Relaxed surfaces of Ti6GaZn (P-6m2)

Miller indices refer to the conventional cell with roughly a = 5.7 Å, c = 4.6 Å. A slab's termination, or an adsorbate's site, needn't be the most stable one. Unless it was free, the lattice is the bulk crystal's, which may come from another functional.

A (0001) slab (2 Ga, 12 Ti and 2 Zn atoms), relaxed in RPBE with the first 8 atoms held:
16
Lattice="5.7499 0 0 2.8745 4.9798 0 0 0 21.7598" pbc="T T F"
Ga 5.75 3.32 6.13
Ti 1.462 0.844 6.187
Ti 4.288 0.844 6.187
Ti 2.875 3.292 6.187
Zn 2.875 1.66 8.453
Ti 5.75 1.702 8.453
Ti 4.349 4.129 8.453
Ti 7.151 4.129 8.453
Ga 5.75 3.32 10.809
Ti 1.451 0.838 10.875
Ti 4.299 0.838 10.875
Ti 2.875 3.304 10.875
Ti 5.75 1.708 13.115
Ti 4.353 4.126 13.115
Ti 7.146 4.126 13.114
Zn 2.875 1.66 13.163

A (0001) slab with CO added as an adsorbate (1 C, 2 Ga, 1 O, 12 Ti and 2 Zn atoms), relaxed in RPBE with the first 8 atoms held:
18
Lattice="5.7499 0 0 2.8745 4.9798 0 0 0 21.7598" pbc="T T F"
Ga 5.75 3.32 6.13
Ti 1.462 0.844 6.187
Ti 4.288 0.844 6.187
Ti 2.875 3.292 6.187
Zn 2.875 1.66 8.453
Ti 5.75 1.702 8.453
Ti 4.349 4.129 8.453
Ti 7.151 4.129 8.453
Ti 1.474 0.83 10.84
Ti 4.275 0.83 10.84
Ga 5.75 3.313 10.828
Ti 2.875 3.342 10.862
Zn 2.875 1.688 13.042
Ti 5.749 1.605 13.132
Ti 4.379 4.108 13.212
Ti 7.12 4.108 13.211
C 5.75 2.993 14.47
O 5.75 4.276 14.811

A (0001) slab with CO added as an adsorbate (1 C, 2 Ga, 1 O, 12 Ti and 2 Zn atoms), relaxed in RPBE with the first 8 atoms held:
18
Lattice="5.7499 0 0 2.8745 4.9798 0 0 0 21.7598" pbc="T T F"
Zn 2.875 1.66 6.146
Ti 5.75 1.702 6.184
Ti 4.348 4.129 6.184
Ti 7.151 4.129 6.185
Ti 1.459 0.842 8.453
Ti 4.291 0.842 8.453
Ti 2.875 3.295 8.453
Ga 5.75 3.32 8.453
Ti 5.77 1.706 10.816
Ti 7.158 4.11 10.816
Zn 2.887 1.654 10.852
Ti 4.322 4.144 10.855
Ti 4.38 0.793 13.15
Ga 5.739 3.327 13.05
Ti 1.493 0.86 13.254
Ti 2.875 3.257 13.254
C 3.186 1.482 14.48
O 2.098 2.109 14.872

A (0001) slab with CO added as an adsorbate (1 C, 2 Ga, 1 O, 12 Ti and 2 Zn atoms), relaxed in RPBE with the first 8 atoms held:
18
Lattice="5.7499 0 0 2.8745 4.9798 0 0 0 21.7598" pbc="T T F"
Ga 5.75 3.32 6.13
Ti 1.462 0.844 6.187
Ti 4.288 0.844 6.187
Ti 2.875 3.292 6.187
Zn 2.875 1.66 8.453
Ti 5.75 1.702 8.453
Ti 4.349 4.129 8.453
Ti 7.151 4.129 8.453
Ti 1.427 0.836 10.832
Ti 4.273 0.853 10.845
Ti 2.865 3.326 10.832
Ga 5.757 3.316 10.831
Zn 2.832 1.685 13.017
Ti 5.757 1.589 13.243
Ti 4.353 4.127 13.167
Ti 7.252 4.179 13.243
C 3.135 4.83 14.487
O 4.891 0.496 14.823
